Relaxed structures: amorphous Ag25Ga25Se50

A learned potential made each cell by melting and quenching, and DFT then relaxed it at 0 K.

A cell of the glass, with its volume free (Ag25Ga25Se50), relaxed in r2SCAN+rVV10:
100
Lattice="13.3301 0 0 0 13.3301 0 0 0 13.3301" pbc="T T T"
Se 1.672 1.697 0.247
Ag 3.844 10.137 0.163
Se 0.463 11.335 0.376
Ag 12.134 1.087 0.573
Ag 4.246 1.669 0.75
Se 10.194 2.997 0.88
Ag 6.46 11.212 0.891
Se 5.557 6.825 0.968
Ag 2.64 12.699 0.951
Se 12.818 5.226 1.175
Ga 1.787 5.691 1.208
Ga 7.902 7.065 1.455
Ga 10.282 10.158 1.544
Se 2.325 8.062 1.558
Ag 8.111 0.275 1.764
Se 10.46 12.565 1.86
Ga 0.462 9.678 2.017
Se 11.782 8.413 2.145
Se 8.086 9.4 2.185
Se 4.323 11.392 2.373
Se 6.153 1.744 2.519
Ag 13.279 2.987 2.476
Se 2.841 4.059 2.646
Ag 5.47 4.564 2.892
Ga 9.746 3.712 3.194
Se 7.994 5.417 3.25
Se 13.315 0.616 3.556
Ga 5.383 13.146 3.613
Ga 2.677 8.423 3.976
Se 1.5 10.519 4.15
Ga 11.037 13.27 4.15
Se 11.723 4.573 4.313
Se 5.023 8.287 4.26
Se 9.164 1.718 4.414
Ag 12.161 7.231 4.524
Ag 8.991 10.037 4.615
Ga 2.453 4.845 4.871
Se 3.637 0.98 5.018
Se 6.963 11.941 5.022
Ag 12.496 10.072 5.209
Se 1.388 6.927 5.321
Ag 8.014 7.145 5.305
Ga 1.24 0.976 5.546
Se 4.754 4.584 5.715
Ga 5.692 10.054 5.703
Se 10.638 11.732 5.833
Se 10.319 8.186 6.095
Se 1.197 3.316 6.346
Ga 12.159 3.847 6.531
Ga 4.803 2.365 6.643
Ga 8.956 2.693 6.65
Ag 5.561 6.651 6.899
Ag 1.595 10.488 6.878
Se 8.205 4.884 7.29
Se 6.977 1.534 7.437
Se 11.108 1.824 7.45
Se 6.642 8.832 7.528
Se 4.174 11.409 7.537
Se 0.657 13.078 7.497
Ga 9.961 6.459 7.667
Ag 3.733 8.715 7.909
Ag 6.926 12.137 7.851
Se 12.848 9.411 8.188
Se 11.954 5.353 8.458
Ga 2.821 13.281 8.474
Ag 2.329 4.045 8.718
Se 2.355 6.61 8.699
Se 3.937 2.043 8.873
Ga 0.041 7.292 9.133
Se 9.208 11.652 9.074
Se 9.335 8.035 9.529
Ag 5.402 10.384 9.635
Ag 8.721 0.71 9.728
Ag 1.358 10.392 9.735
Ag 6.582 2.699 9.783
Ag 11.911 11.236 9.77
Ga 11.468 1.991 9.932
Se 0.356 2.964 10.176
Se 5.76 6.075 10.302
Se 9.382 3.039 10.646
Se 2.575 12.572 10.772
Ga 3.429 6.899 10.853
Ga 7.534 7.529 11.072
Se 3.259 9.207 11.205
Se 12.02 0.046 11.278
Ga 8.598 11.141 11.299
Ga 0.969 0.955 11.437
Se 12.85 7.065 11.484
Ga 10.616 7.912 11.597
Se 6.711 9.702 11.768
Ag 0.623 9.252 12.232
Ag 4.824 12.724 12.219
Se 2.904 5.05 12.346
Se 6.082 2.904 12.356
Ag 13.052 3.971 12.378
Se 10.606 10.224 12.384
Se 7.5 13.093 12.417
Ga 5.374 5.19 12.61
Se 9.003 6.398 12.714
Ga 8.411 2.233 12.769

A cell of the glass, with its volume free (Ag25Ga25Se50), relaxed in r2SCAN+rVV10:
100
Lattice="13.373 0 0 0 13.373 0 0 0 13.373" pbc="T T T"
Se 7.19 8.106 0.56
Se 9.977 11.271 0.648
Se 6.324 12.784 0.631
Ga 11.976 9.946 0.695
Se 3.418 10.35 0.732
Se 11.964 4.106 0.804
Se 1.454 7.144 0.779
Ag 3.642 5.885 0.929
Se 5.678 4.415 0.964
Se 11.209 7.577 0.981
Se 9.082 1.826 1.173
Ag 7.54 10.564 1.413
Se 2.923 0.981 1.569
Ag 0.891 12.616 1.569
Ga 4.31 12.33 1.779
Ag 7.617 5.792 2.032
Ag 4.775 8.536 2.092
Ga 10.038 13.145 2.137
Se 0.339 10.12 2.332
Ga 7.161 0.829 2.36
Ag 9.61 3.791 2.77
Ag 13.286 4.324 3.043
Se 2.52 4.563 3.15
Ga 3.658 2.406 3.429
Se 12.066 13.317 3.392
Ga 10.915 7.598 3.451
Se 6.005 2.258 3.902
Se 6.604 9.521 3.933
Ga 12.294 10.947 4.045
Se 8.378 12.844 3.952
Se 9.115 6.139 4.136
Se 4.224 12.126 4.175
Se 2.823 8.419 4.34
Ag 1.682 12.618 4.335
Se 10.269 9.705 4.363
Se 5.766 5.549 4.488
Se 12.931 6.684 4.558
Ag 0.096 1.886 4.659
Se 11.341 3.369 4.779
Ga 3.448 6.141 4.753
Ag 9.366 1.614 4.934
Ga 7.206 7.474 4.95
Ga 4.557 9.928 5.141
Se 2.481 1.754 5.516
Ag 5.947 0.271 5.661
Ag 0.641 8.622 6.037
Se 0.178 11.36 6.031
Ag 11.62 13.336 6.082
Ga 11.972 5.163 6.235
Ag 10.94 8.743 6.691
Ga 5.792 5.588 6.976
Se 3.284 5.73 7.188
Ga 2.375 3.472 7.266
Se 6.656 7.786 7.285
Ag 2.515 13.023 7.253
Se 3.818 10.702 7.391
Se 10.096 1.479 7.567
Se 7.125 3.734 7.683
Se 10.439 6.264 7.787
Se 9.122 10.783 7.806
Se 0.081 4.01 7.884
Ag 11.715 11.312 8.081
Se 6.487 0.19 8.157
Ag 2.271 8.931 8.484
Se 13.043 9.018 8.51
Ga 8.831 13.078 8.61
Ga 12.198 1.994 8.78
Se 0.324 0.146 8.931
Se 3.555 2.156 8.865
Ga 5.296 11.685 9.05
Ga 5.582 3.306 9.47
Ag 8.814 4.836 9.455
Ga 11.723 7.337 9.559
Ag 7.21 7.253 9.902
Ga 8.776 10.49 10.183
Se 5.22 5.553 10.467
Se 6.364 9.981 10.464
Ag 1.605 1.759 10.631
Ag 11.93 12.532 10.653
Se 11.41 3.001 10.787
Se 0.096 6.239 10.818
Se 9.652 8.267 10.755
Se 3.241 8.453 10.903
Se 3.791 12.576 10.859
Se 9.352 12.697 10.95
Se 6.528 2.147 11.366
Ag 9.23 1.991 11.829
Ag 1.307 12.397 11.768
Se 13.036 10.078 11.897
Ga 4.175 10.476 11.853
Ga 1.1 8.173 11.979
Se 8.964 4.997 12.119
Ga 6.598 4.479 12.163
Ag 5.145 7.458 12.524
Se 1.831 3.41 12.61
Ga 12.947 2.426 12.661
Ga 9.176 7.253 12.981
Se 12.674 0.142 13.08
Ag 4.511 1.992 13.085
Ga 0.347 5.295 13.093

A cell of the glass, with its volume free (Ag25Ga25Se50), relaxed in r2SCAN+rVV10:
100
Lattice="13.3529 0 0 0 13.3529 0 0 0 13.3529" pbc="T T T"
Ga 1.365 7.888 0.028
Se 5.279 10.683 0.092
Se 1.116 10.342 0.345
Ag 6.089 13.097 0.283
Se 10.355 11.629 0.431
Se 6.616 2.19 0.605
Se 10.11 4.493 0.701
Se 3.376 6.961 0.92
Se 12.651 7.22 1.028
Ag 7.785 10.908 1.086
Se 3.232 0.382 1.172
Ag 5.867 8.442 1.251
Ga 0.852 0.981 1.503
Ga 8.425 5.915 1.473
Se 0.162 3.231 1.644
Ag 4.528 3.266 1.627
Ag 12.088 9.901 1.629
Se 8.767 8.204 1.978
Ga 2.264 11.612 1.992
Se 9.915 1.502 2.762
Ga 7.665 2.337 2.759
Ag 10.982 12.365 2.926
Ag 0.274 5.546 3.149
Se 7.161 4.704 3.152
Se 0.383 12.727 3.191
Ga 3.421 6.658 3.352
Se 3.229 4.216 3.61
Ag 4.465 13.283 3.604
Se 7.662 11.355 3.807
Se 5.654 7.626 3.872
Ga 10.123 7.847 3.883
Se 3.465 10.884 3.943
Se 11.14 5.722 4.129
Se 1.464 7.659 4.244
Se 11.443 9.808 4.265
Ga 5.705 10.002 4.347
Se 6.15 1.557 4.525
Ag 1.239 1.1 4.957
Ga 10.661 2.019 4.959
Se 12.847 3.004 5.036
Ga 9.642 11.067 5.317
Ga 4.602 3.294 5.376
Ga 7.864 4.982 5.441
Se 11.161 13.06 5.877
Se 8.688 7.198 5.983
Ag 3.065 12.658 6.003
Se 9.215 3.282 6.375
Ga 11.039 6.391 6.452
Ag 5.035 7.233 6.493
Ga 1.148 7.075 6.57
Ag 7.561 1.336 6.673
Se 3.155 1.814 6.706
Se 5.831 4.755 6.841
Se 5.301 10.143 6.812
Se 1.001 11.316 6.983
Se 6.437 12.391 7.051
Se 12.481 8.21 7.164
Ga 13.014 3.562 7.354
Se 1.726 4.858 7.373
Se 9.544 10.114 7.533
Ag 7.338 8.616 7.758
Se 2.989 7.979 7.917
Ga 2.942 10.371 8.045
Ga 12.659 12.87 7.999
Se 11.309 4.963 8.335
Ag 4.662 0.456 8.414
Ga 8.274 11.83 8.486
Se 9.159 0.715 8.587
Se 13.151 1.682 8.922
Ag 2.425 2.24 9.284
Ag 12.716 7.12 9.562
Se 8.009 4.774 9.861
Se 11.758 11.588 9.93
Ag 1.558 5.18 9.977
Ag 4.113 6.45 9.99
Se 3.8 11.574 9.977
Ga 5.604 4.321 10.124
Se 6.207 8.21 10.079
Ag 10.369 3.204 10.327
Se 5.763 1.748 10.433
Ag 0.151 9.81 10.422
Ga 7.941 0.702 10.656
Se 7.806 11.539 10.842
Se 1.62 7.789 11.01
Ga 5.701 10.391 11.101
Ga 7.94 6.801 11.156
Se 10.227 7.594 11.182
Se 12.549 4.487 11.289
Ag 1.845 11.916 11.643
Se 2.657 3.261 11.694
Ga 11.294 12.896 11.941
Ag 3.803 0.8 11.964
Se 9.724 1.368 12.119
Ag 8.145 3.758 12.346
Se 0.166 0.52 12.488
Ag 4.34 5.081 12.552
Ga 0.457 3.052 12.668
Ga 11.348 6.032 12.728
Ag 10.018 9.206 13.12
Se 6.672 6.308 13.163

A cell of the glass, with its volume free (Ag25Ga25Se50), relaxed in r2SCAN+rVV10:
100
Lattice="13.3304 0 0 0 13.3304 0 0 0 13.3304" pbc="T T T"
Se 10.213 4.157 0.142
Se 7.911 7.508 0.108
Ag 12.195 6.233 0.299
Se 7.261 0.726 0.364
Se 11.511 8.867 0.429
Se 5.496 3.785 0.544
Ga 7.289 11.599 0.518
Se 5.121 10.621 0.617
Ga 5.649 8.253 0.693
Se 10.393 0.134 0.812
Ag 2.899 5.391 0.821
Ag 2.143 2.626 1.093
Se 1.676 8.364 1.636
Ga 9.389 8.751 1.602
Se 0.52 12.072 1.743
Ga 6.482 2.283 2.146
Ga 13.087 9.784 2.083
Ag 3.082 13.298 2.208
Ga 12.122 0.348 2.409
Se 13.02 2.562 2.359
Se 8.627 10.887 2.359
Se 5.334 7.25 2.939
Ag 10.899 4.055 3.081
Se 2.941 4.321 3.212
Se 12.56 6.22 3.208
Se 8.324 3.149 3.398
Se 9.225 7.054 3.352
Ga 3.272 8.54 3.464
Se 5.476 0.566 3.555
Se 3.766 10.807 3.955
Ag 8.257 0.452 4.079
Ga 1.318 2.72 4.137
Ag 6.428 11.452 4.119
Se 11.939 10.031 4.191
Ga 1.244 5.636 4.366
Ga 7.182 7.748 4.52
Ga 11.267 7.764 4.57
Se 10.922 0.184 4.689
Se 2.046 0.551 4.676
Ag 9.464 11.295 5.118
Se 2.353 7.428 5.429
Ga 4.213 1.19 5.603
Ga 8.103 4.105 5.641
Ag 0.475 9.159 5.787
Se 7.437 9.721 5.803
Se 10.497 4.353 5.884
Se 0.652 3.981 6.136
Ag 13.296 13.183 6.105
Ga 10.397 2.044 6.316
Se 6.899 6.105 6.322
Ga 3.355 10.897 6.306
Se 4.666 3.34 6.378
Ag 7.281 12.69 6.627
Se 10.709 7.818 6.926
Se 7.996 1.965 7.059
Ag 4.374 6.632 7.106
Se 4.727 12.747 7.147
Se 1.153 11.144 7.301
Ga 2.678 3.624 7.634
Se 4.168 9.24 7.81
Se 11.962 1.194 7.943
Se 9.329 11.554 8.027
Ag 12.804 7.865 8.216
Ag 8.425 7.028 8.329
Ag 6.916 10.386 8.444
Ga 10.761 9.701 8.911
Se 2.033 1.79 9.06
Ga 2.2 9.773 9.091
Se 12.583 4.863 9.196
Se 3.33 5.362 9.184
Ga 10.69 13.046 9.386
Ga 7.811 2.567 9.506
Ga 13.166 2.587 9.637
Ag 3.951 13.008 9.659
Se 8.003 4.834 10.008
Se 6.346 8.406 9.998
Se 12.174 11.326 10.13
Se 5.609 1.71 10.187
Ga 1.24 5.842 10.313
Se 0.781 8.233 10.314
Se 10.145 7.884 10.366
Ag 6.677 12.584 10.431
Se 9.302 1.102 10.785
Se 2.56 11.293 10.911
Ag 5.716 5.745 10.957
Ag 10.97 5.138 11.202
Ag 4.996 10.279 11.211
Ga 8.17 8.785 11.397
Ag 2.175 2.774 11.599
Se 12.917 1.414 11.707
Se 8.427 11.154 11.766
Ag 0.554 12.255 12.442
Se 0.941 4.966 12.499
Ga 5.315 1.697 12.615
Ga 10.804 1.998 12.646
Se 4.161 7.084 12.603
Ag 11.102 11.377 12.589
Ag 7.7 4.525 12.692
Ag 2.582 9.392 12.75
Se 3.201 0.701 13.026

A cell of the glass, with its volume free (Ag25Ga25Se50), relaxed in r2SCAN+rVV10:
100
Lattice="13.3451 0 0 0 13.3451 0 0 0 13.3451" pbc="T T T"
Se 6.297 5.208 0.073
Ga 10.957 7.087 0.069
Se 10.953 12.931 0.212
Ga 1.453 6.56 0.491
Se 4.899 8.812 0.68
Ga 12.112 10.793 0.744
Se 10.608 3.442 0.97
Se 0.992 1.672 1.054
Se 1.087 11.141 1.083
Se 9.007 7.566 1.31
Ag 8.458 12.104 1.295
Ga 11.947 1.533 1.476
Ga 5.337 1.193 1.615
Se 7.7 1.508 1.558
Se 12.629 6.49 1.704
Se 4.293 12.402 1.762
Ga 5.014 5.133 2.102
Ag 1.693 3.783 2.424
Se 2.811 6.203 2.429
Ga 5.857 8.779 2.853
Se 11.24 10.331 2.877
Se 4.424 2.962 3.038
Se 7.623 10.484 3.214
Ga 8.687 6.242 3.288
Ag 1.768 9.945 3.335
Ga 12.035 8.158 3.468
Se 11.401 0.809 3.66
Ga 5.543 11.609 3.715
Se 6.292 6.558 3.764
Ag 13.088 11.925 3.919
Ag 6.927 2.786 4.017
Se 9.242 4.071 4.06
Se 1.905 0.087 4.2
Se 4.2 9.736 4.42
Se 13.209 3.916 4.766
Se 10.137 7.504 4.827
Ga 0.043 1.453 4.854
Se 0.559 8.218 4.977
Se 5.823 0.157 5.084
Ag 9.317 9.963 5.44
Ag 2.106 11.639 5.917
Ag 1.382 5.856 5.962
Se 11.662 11.169 6.206
Se 9.294 0.73 6.32
Ga 8.684 4.601 6.348
Ga 7.502 12.572 6.485
Se 2.973 2.681 6.562
Se 3.97 6.434 6.571
Ag 5.391 8.862 6.608
Se 6.813 3.078 6.784
Ag 3.891 0.265 6.997
Ag 10.921 6.381 7.04
Ga 13.247 9.52 6.993
Ga 12.552 3.556 7.064
Ga 4.766 4.208 7.082
Se 13.084 1.111 7.336
Se 7.414 10.381 7.365
Se 7.784 6.538 7.534
Ga 11.075 13.056 7.568
Se 2.063 10.058 7.9
Se 10.409 3.997 7.988
Ag 9.356 8.609 8.139
Ag 7.796 1.113 8.577
Se 0.62 4.926 8.565
Ag 2.431 7.403 8.633
Se 12.007 8.194 8.57
Ag 1.648 12.622 8.619
Ag 5.286 6.977 8.747
Ga 2.355 3.33 8.772
Se 5.545 13.23 9.04
Ag 7.564 4.683 9.387
Se 4.608 4.048 9.641
Se 9.992 12.671 9.707
Ag 10.977 10.236 9.79
Ag 7.089 11.038 9.907
Se 2.128 1.432 10.289
Ga 4.593 1.586 10.338
Ag 0.001 6.874 10.405
Se 6.535 8.427 10.424
Ag 8.708 7.036 10.561
Se 0.026 11.626 10.578
Se 12.21 2.245 10.836
Se 8.315 2.802 11.003
Ag 4.058 8.042 11.104
Se 10.867 5.862 11.332
Se 3.728 11.256 11.28
Ga 11.741 13.226 11.294
Ga 10.462 3.526 11.989
Se 1.474 4.894 12.036
Se 1.647 8.181 11.96
Ga 0.882 2.586 12.215
Ag 4.039 4.95 12.184
Ga 1.646 10.677 12.176
Ag 8.906 10.114 12.343
Se 7.198 11.992 12.321
Se 11.318 9.274 12.382
Se 4.703 2.063 12.705
Ag 7.154 7.802 12.88
Ga 6.996 2.876 13.022
Ga 5.171 11.066 13.177

A cell of the glass, with its volume free (Ag25Ga25Se50), relaxed in r2SCAN+rVV10:
100
Lattice="13.4352 0 0 0 13.4352 0 0 0 13.4352" pbc="T T T"
Ga 6.022 9.791 0.062
Ag 9.708 10.496 0.253
Ag 13.189 9.138 0.555
Se 4.294 4.103 0.706
Ag 4.598 6.687 0.937
Ag 2.594 9.842 0.903
Ga 8.463 2.566 0.967
Ga 9.187 6.589 0.985
Se 10.123 0.817 1.1
Se 0.902 2.07 1.063
Se 7.062 7.831 1.296
Ag 2.173 5.43 1.708
Se 12.957 5.456 1.736
Ga 3.77 12.779 1.678
Ag 12.791 0.104 1.929
Se 5.603 11.204 2.061
Se 1.812 11.695 2.492
Ag 7.067 13.214 2.501
Ga 5.292 3.208 2.715
Ga 13.252 3.323 2.853
Se 9.288 10.772 2.948
Se 12.994 9.049 3.104
Se 3.66 1.405 3.164
Se 7.49 2.178 3.156
Se 3.118 7.598 3.227
Ga 8.321 8.594 3.227
Se 9.627 6.546 3.41
Ga 12.065 6.883 3.501
Se 11.041 3.131 3.933
Se 6.221 5.113 3.89
Ag 3.389 10.173 3.988
Ga 11.395 10.547 4.15
Se 12.406 12.676 4.353
Ag 1.837 5.808 4.537
Ga 4.912 6.946 4.592
Se 1.307 3.284 4.757
Se 6.518 8.875 4.785
Ag 7.703 11.812 4.915
Ag 10.545 0.934 5.228
Ga 4.053 0.744 5.476
Se 5.015 11.976 5.485
Ga 12.565 3.874 5.709
Se 12.772 6.303 5.724
Ag 7.527 3.908 5.91
Se 1.757 9.669 6.196
Se 11.039 9.467 6.34
Ag 13.132 0.586 6.554
Se 5.158 2.696 6.554
Se 9.138 12.881 6.86
Se 2.3 0.305 7.036
Ga 6.896 8.007 6.99
Ag 7.284 1.25 7.078
Se 4.693 6.899 7.083
Ga 3.056 11.489 7.139
Se 8.376 6.099 7.196
Ag 13.003 10.971 7.249
Ag 9.772 2.596 7.437
Ag 10.956 6.912 7.534
Se 12.347 2.841 7.808
Ga 9.512 10.575 7.772
Ag 6.305 12.057 7.777
Ga 2.981 8.478 7.897
Se 7.365 9.78 8.484
Ag 11.354 0.367 8.715
Se 1.62 6.544 8.678
Ga 4.593 2.446 8.926
Se 3.858 10.351 9.126
Se 0.112 12.418 9.287
Ga 7.496 5.481 9.392
Se 5.846 0.488 9.591
Se 8.738 3.465 9.658
Se 2.35 2.549 9.786
Se 11.411 6.122 9.984
Se 10.367 10.026 10.042
Se 5.228 4.578 10.088
Ga 2.732 4.887 10.108
Se 9.488 13.418 10.543
Ga 0.103 6.987 10.582
Ga 7.723 1.586 10.726
Ga 12.522 10.848 10.678
Se 7.594 7.217 10.983
Ga 9.94 7.752 10.981
Se 11.974 2.603 11.282
Se 0.608 9.133 11.543
Ag 2.973 10.941 11.566
Ag 5.57 12.355 11.821
Se 7.537 10.711 11.978
Se 1.393 5.452 12.133
Ag 3.483 2.474 12.225
Ga 11.007 0.66 12.293
Ga 0.107 3.412 12.721
Ag 6.411 5.021 12.71
Se 4.106 8.641 12.669
Se 12.001 11.907 12.84
Se 3.369 13.322 12.781
Se 6.727 1.693 12.907
Se 9.012 4.566 13.231
Se 10.68 8.068 13.271
Ag 1.021 12.29 13.33
Ag 8.174 12.801 13.349
